Relaxed structures: I41/amd BaCu2O2(001) on Pnma Sb2S3(101)

4 cells of BaCu2O2(001) on 2 of Sb2S3(101), with [110] along [010]; the film is strained by −0.5% and −4.6% in the plane and +2.4% along its normal. The learned potential PET-MAD placed the film on the substrate, for up to three pairs of terminations. DFT then relaxed up to 6 Å on each side of the interface, with the rest of the substrate held and the rest of the film rigid, and the same atoms of each slab alone.

The interface (32 Ba, 64 Cu, 64 O, 72 S and 48 Sb atoms), relaxed in r2SCAN+rVV10:
280
Lattice="7.6777 0 0 0 16.0262 0 0 0 57.6" pbc="T T F"
S 2.878 14.323 6.529
S 6.717 14.323 6.529
S 0.963 11.507 7.849
S 4.802 11.507 7.849
Sb 0.959 13.998 8.106
Sb 4.797 13.998 8.106
S 0.954 8.05 8.247
S 4.793 8.05 8.247
Sb 2.872 6.458 8.6
Sb 6.711 6.458 8.6
Sb 2.887 10.725 9.54
Sb 6.726 10.725 9.54
S 0.957 4.126 9.617
S 4.796 4.126 9.617
Sb 2.879 2.115 10.1
Sb 6.718 2.115 10.1
S 2.88 12.975 10.5
S 6.719 12.975 10.5
S 0.958 0.448 10.885
S 4.797 0.448 10.885
S 2.874 6.793 11.06
S 6.713 6.793 11.06
S 0.963 10.221 11.626
S 4.802 10.221 11.626
Sb 0.95 5.087 11.879
Sb 4.789 5.087 11.879
S 2.881 3.066 12.357
S 6.72 3.066 12.357
Sb 0.956 12.537 12.459
Sb 4.795 12.537 12.459
Sb 0.96 0.814 13.396
Sb 4.799 0.814 13.396
S 2.879 15.173 13.535
S 6.718 15.173 13.535
Sb 2.879 9.296 13.855
Sb 6.718 9.296 13.855
S 2.879 11.801 14.181
S 6.718 11.801 14.181
S 2.879 6.206 14.508
S 6.718 6.206 14.508
S 0.96 9.19 15.525
S 4.799 9.19 15.525
S 0.96 3.594 15.851
S 4.799 3.594 15.851
Sb 0.96 6.1 16.177
Sb 4.799 6.1 16.177
S 0.96 0.222 16.498
S 4.799 0.222 16.498
Sb 2.879 14.581 16.637
Sb 6.718 14.581 16.637
Sb 2.879 2.832 17.561
Sb 6.718 2.832 17.561
S 0.96 12.333 17.643
S 4.799 12.333 17.643
Sb 2.879 10.304 18.113
Sb 6.718 10.304 18.113
S 2.879 5.137 18.445
S 6.718 5.137 18.445
S 0.96 8.61 18.908
S 4.799 8.61 18.908
S 2.879 14.956 19.136
S 6.718 14.956 19.136
S 0.96 2.402 19.599
S 4.799 2.402 19.599
Sb 0.96 13.263 19.931
Sb 4.799 13.263 19.931
S 2.879 11.233 20.4
S 6.718 11.233 20.4
Sb 0.96 4.708 20.483
Sb 4.799 4.708 20.483
Sb 0.96 8.985 21.407
Sb 4.799 8.985 21.407
S 2.879 7.317 21.546
S 6.718 7.317 21.546
Sb 2.879 1.44 21.866
Sb 6.718 1.44 21.866
S 2.879 3.946 22.192
S 6.718 3.946 22.192
S 2.879 14.377 22.519
S 6.718 14.377 22.519
S 0.96 1.334 23.536
S 4.799 1.334 23.536
S 0.96 11.765 23.863
S 4.799 11.765 23.863
Sb 0.96 14.271 24.189
Sb 4.799 14.271 24.189
S 0.96 8.393 24.509
S 4.799 8.393 24.509
Sb 2.879 6.726 24.648
Sb 6.718 6.726 24.648
Sb 6.791 10.944 25.407
Sb 2.886 10.918 25.599
S 0.948 4.31 25.682
S 4.728 4.61 25.684
Sb 6.658 2.256 26.349
Sb 2.663 2.4 26.297
S 2.893 13.252 26.385
S 6.717 13.198 26.638
S 0.853 0.759 27.061
S 2.829 7.175 27.14
S 4.872 0.545 27.185
S 6.749 7.082 27.17
S 1.029 10.447 27.443
S 4.723 10.427 27.588
Sb 4.723 5.5 27.942
Sb 0.83 5.309 27.988
S 6.634 3.47 28.544
Sb 1.025 12.66 28.492
Sb 4.996 12.742 28.538
S 2.897 3.327 28.564
Sb 3.151 9.367 29.349
Sb 4.657 1.028 29.582
S 2.754 15.417 29.594
S 6.803 11.849 29.955
Sb 0.926 1.018 30.234
S 6.584 15.365 30.225
Sb 7.564 8.691 30.31
S 5.037 8.219 30.471
S 2.878 11.558 30.518
S 0.001 6.305 30.711
Cu 5.766 14.426 31.98
Cu 5.89 6.527 32.061
Cu 1.74 10.551 32.127
O 1.287 0.849 32.189
O 0.313 9.246 32.177
Ba 6.366 3.451 32.334
Cu 3.066 1.275 32.401
Ba 2.316 14.238 32.506
Ba 2.578 6.704 32.62
Ba 5.786 10.978 32.705
O 4.684 5.265 32.787
O 4.805 1.404 32.94
O 4.613 13.319 32.87
O 0.26 12.718 33.01
O 0.679 4.86 33.234
O 4.082 8.886 33.203
Cu 5.46 0.046 34.002
Cu 1.255 11.882 34.249
Cu 7.188 13.894 34.181
Cu 7.379 5.923 34.328
Cu 5.204 7.989 34.299
Cu 3.22 9.971 34.309
Cu 1.585 3.889 34.41
Cu 3.89 1.93 34.534
Ba 0.625 0.944 35.17
O 6.346 7.028 35.346
Ba 0.481 8.945 35.295
O 6.328 15.072 35.271
O 6.37 2.938 35.394
Ba 4.453 4.968 35.357
O 2.463 6.991 35.403
O 6.287 10.994 35.413
O 2.362 11.092 35.424
Ba 4.36 13.068 35.408
O 2.46 15 35.388
O 2.592 2.828 35.458
Cu 5.409 1.961 36.63
Cu 7.319 3.964 36.587
Cu 1.514 5.962 36.595
Cu 3.431 7.997 36.6
Cu 5.337 9.985 36.61
Cu 7.265 11.997 36.612
Cu 1.497 14.006 36.607
Cu 3.44 16.02 36.583
O 4.401 0.967 37.823
O 0.562 4.973 37.823
O 4.401 8.98 37.823
O 0.562 12.986 37.823
Ba 2.482 2.971 37.91
Ba 6.321 6.978 37.91
Ba 2.482 10.984 37.91
Ba 6.321 14.991 37.91
O 0.56 0.969 37.997
O 4.399 4.975 37.997
O 0.56 8.982 37.997
O 4.399 12.988 37.997
Cu 7.28 1.973 39.193
Cu 5.361 3.975 39.193
Cu 3.442 5.98 39.193
Cu 1.522 7.982 39.193
Cu 7.28 9.986 39.193
Cu 5.361 11.988 39.193
Cu 3.442 13.993 39.193
Cu 1.522 15.995 39.193
O 6.321 2.973 40.391
O 2.482 6.98 40.391
O 6.321 10.986 40.391
O 2.482 14.993 40.391
Ba 4.402 0.967 40.477
Ba 0.563 4.974 40.477
Ba 4.402 8.98 40.477
Ba 0.563 12.987 40.477
O 2.484 2.967 40.564
O 6.322 6.974 40.564
O 2.484 10.98 40.564
O 6.322 14.987 40.564
Cu 1.522 1.968 41.76
Cu 3.441 3.969 41.762
Cu 5.361 5.974 41.76
Cu 7.28 7.976 41.762
Cu 1.522 9.981 41.76
Cu 3.441 11.982 41.762
Cu 5.361 13.987 41.76
Cu 7.28 15.989 41.762
O 0.562 0.967 42.957
Ba 6.321 2.971 43.044
O 4.401 4.973 42.957
Ba 2.482 6.978 43.044
O 0.562 8.98 42.957
Ba 6.321 10.984 43.044
O 4.401 12.986 42.957
Ba 2.482 14.991 43.044
O 4.399 0.969 43.131
O 0.56 4.975 43.131
O 4.399 8.982 43.131
O 0.56 12.988 43.131
Cu 3.442 1.973 44.327
Cu 1.522 3.975 44.327
Cu 7.28 5.98 44.327
Cu 5.361 7.982 44.327
Cu 3.442 9.986 44.327
Cu 1.522 11.988 44.327
Cu 7.28 13.993 44.327
Cu 5.361 15.995 44.327
O 2.482 2.973 45.524
O 6.321 6.98 45.524
O 2.482 10.986 45.524
O 6.321 14.993 45.524
Ba 0.563 0.967 45.611
Ba 4.402 4.974 45.611
Ba 0.563 8.98 45.611
Ba 4.402 12.987 45.611
O 6.322 2.967 45.698
O 2.484 6.974 45.698
O 6.322 10.98 45.698
O 2.484 14.987 45.698
Cu 5.371 1.984 46.942
Cu 1.532 5.99 46.942
Cu 5.371 9.997 46.942
Cu 1.532 14.003 46.942
Cu 7.26 3.952 46.956
Cu 3.422 7.958 46.956
Cu 7.26 11.965 46.956
Cu 3.422 15.971 46.956
O 0.617 1.013 48.123
O 4.398 0.972 48.142
O 0.559 4.978 48.142
O 4.456 5.02 48.123
O 0.617 9.026 48.123
O 4.398 8.985 48.142
O 0.559 12.991 48.142
O 4.456 13.033 48.123
Ba 2.48 2.983 48.218
Ba 6.318 6.989 48.218
Ba 2.48 10.996 48.218
Ba 6.318 15.002 48.218
Cu 5.462 3.925 49.194
Cu 1.623 7.931 49.194
Cu 5.462 11.938 49.194
Cu 1.623 15.944 49.194
Cu 7.256 2.012 49.253
Cu 3.417 6.019 49.253
Cu 7.256 10.025 49.253
Cu 3.417 14.032 49.253
O 6.326 2.97 50.477
O 2.487 6.976 50.477
O 6.326 10.983 50.477
O 2.487 14.989 50.477
Cu 7.616 0.244 50.839
Cu 3.777 4.25 50.839
Cu 7.616 8.257 50.839
Cu 3.777 12.264 50.839
Ba 4.323 0.908 50.95
O 2.481 2.986 50.862
Ba 0.484 4.915 50.95
O 6.32 6.992 50.862
Ba 4.323 8.921 50.95
O 2.481 10.999 50.862
Ba 0.484 12.928 50.95
O 6.32 15.005 50.862

The strained slab of I41/amd BaCu2O2(001) alone (32 Ba, 64 Cu and 64 O atoms), relaxed in r2SCAN+rVV10:
160
Lattice="7.6777 0 0 0 16.0262 0 0 0 33.6" pbc="T T F"
Ba 2.117 13.847 7.125
O 1.902 0.019 7.985
O 4.308 12.936 8.003
Cu 3.579 0.584 8.121
Ba 6.501 3.761 8.143
Cu 6.479 7.261 8.089
O 0.011 8.711 8.081
Ba 5.972 10.931 8.147
O 5.2 5.873 8.235
Ba 2.794 6.884 8.19
Cu 1.407 9.866 8.229
Cu 5.127 14.545 8.172
O 0.235 12.721 8.41
O 5.108 1.546 8.53
O 4.199 9.031 8.697
O 0.902 5.146 8.76
Cu 1.293 11.92 9.643
Cu 7.207 13.943 9.563
Cu 5.67 0.24 9.688
Cu 3.248 10.101 9.753
Cu 3.99 2.225 9.865
Cu 1.759 4.071 9.909
Cu 7.603 6.057 10.058
Cu 5.193 8.225 10.052
Ba 1 0.838 10.353
Ba 4.342 13.169 10.829
O 6.497 15.086 10.788
O 2.734 2.965 10.939
O 6.483 3.065 10.902
O 6.329 11.138 10.941
O 2.39 11.202 10.899
Ba 4.59 5.131 10.97
O 2.586 7.084 10.953
O 6.389 7.13 10.976
Ba 0.521 9.042 10.976
O 2.61 15.061 11.094
Cu 5.536 2.033 12.136
Cu 7.447 4.064 12.104
Cu 5.4 10.098 12.133
Cu 1.625 6.06 12.153
Cu 3.535 8.094 12.163
Cu 7.332 12.115 12.161
Cu 3.538 0.045 12.264
Cu 1.643 14.127 12.292
O 4.508 1.063 13.379
O 0.67 5.07 13.379
O 4.508 9.076 13.379
O 0.67 13.083 13.379
Ba 2.589 3.068 13.466
Ba 6.428 7.074 13.466
Ba 2.589 11.081 13.466
Ba 6.428 15.087 13.466
O 0.667 1.065 13.553
O 4.506 5.072 13.553
O 0.667 9.078 13.553
O 4.506 13.085 13.553
Cu 1.63 0.066 14.749
Cu 7.388 2.07 14.749
Cu 5.469 4.072 14.749
Cu 3.549 6.076 14.749
Cu 1.63 8.079 14.749
Cu 7.388 10.083 14.749
Cu 5.469 12.085 14.749
Cu 3.549 14.089 14.749
O 6.428 3.07 15.946
O 2.589 7.076 15.946
O 6.428 11.083 15.946
O 2.589 15.089 15.946
Ba 4.51 1.064 16.033
Ba 0.671 5.071 16.033
Ba 4.51 9.077 16.033
Ba 0.671 13.084 16.033
O 2.591 3.064 16.12
O 6.43 7.071 16.12
O 2.591 11.077 16.12
O 6.43 15.084 16.12
Cu 7.388 0.06 17.318
Cu 1.629 2.064 17.316
Cu 3.549 4.066 17.318
Cu 5.468 6.071 17.316
Cu 7.388 8.073 17.318
Cu 1.629 10.078 17.316
Cu 3.549 12.079 17.318
Cu 5.468 14.084 17.316
O 0.67 1.063 18.512
O 4.508 5.07 18.512
O 0.67 9.076 18.512
O 4.508 13.083 18.512
Ba 6.428 3.068 18.599
Ba 2.589 7.074 18.599
Ba 6.428 11.081 18.599
Ba 2.589 15.087 18.599
O 4.506 1.065 18.686
O 0.667 5.072 18.686
O 4.506 9.078 18.686
O 0.667 13.085 18.686
Cu 5.469 0.066 19.883
Cu 3.549 2.07 19.882
Cu 1.63 4.072 19.883
Cu 7.388 6.076 19.882
Cu 5.469 8.079 19.883
Cu 3.549 10.083 19.882
Cu 1.63 12.085 19.883
Cu 7.388 14.089 19.882
O 2.589 3.07 21.08
O 6.428 7.076 21.08
O 2.589 11.083 21.08
O 6.428 15.089 21.08
Ba 0.671 1.064 21.167
Ba 4.51 5.071 21.167
Ba 0.671 9.077 21.167
Ba 4.51 13.084 21.167
O 6.43 3.064 21.254
O 2.591 7.071 21.254
O 6.43 11.077 21.254
O 2.591 15.084 21.254
Cu 3.529 0.042 22.512
Cu 5.479 2.08 22.498
Cu 7.368 4.048 22.512
Cu 1.64 6.087 22.498
Cu 3.529 8.055 22.512
Cu 5.479 10.093 22.498
Cu 7.368 12.062 22.512
Cu 1.64 14.1 22.498
O 0.724 1.11 23.678
O 4.506 1.068 23.698
O 0.667 5.075 23.698
O 4.563 5.117 23.678
O 0.724 9.123 23.678
O 4.506 9.082 23.698
O 0.667 13.088 23.698
O 4.563 13.13 23.678
Ba 2.587 3.079 23.774
Ba 6.426 7.086 23.774
Ba 2.587 11.092 23.774
Ba 6.426 15.099 23.774
Cu 1.731 0.015 24.749
Cu 5.57 4.021 24.749
Cu 1.731 8.028 24.749
Cu 5.57 12.034 24.749
Cu 7.363 2.109 24.808
Cu 3.524 6.115 24.808
Cu 7.363 10.122 24.808
Cu 3.524 14.128 24.808
O 6.434 3.067 26.032
O 2.595 7.073 26.032
O 6.434 11.08 26.032
O 2.595 15.086 26.032
Cu 0.046 0.341 26.395
O 2.589 3.082 26.417
Cu 3.885 4.347 26.395
O 6.428 7.089 26.417
Cu 0.046 8.354 26.395
O 2.589 11.095 26.417
Cu 3.885 12.36 26.395
O 6.428 15.102 26.417
Ba 4.431 1.005 26.505
Ba 0.592 5.011 26.505
Ba 4.431 9.018 26.505
Ba 0.592 13.024 26.505
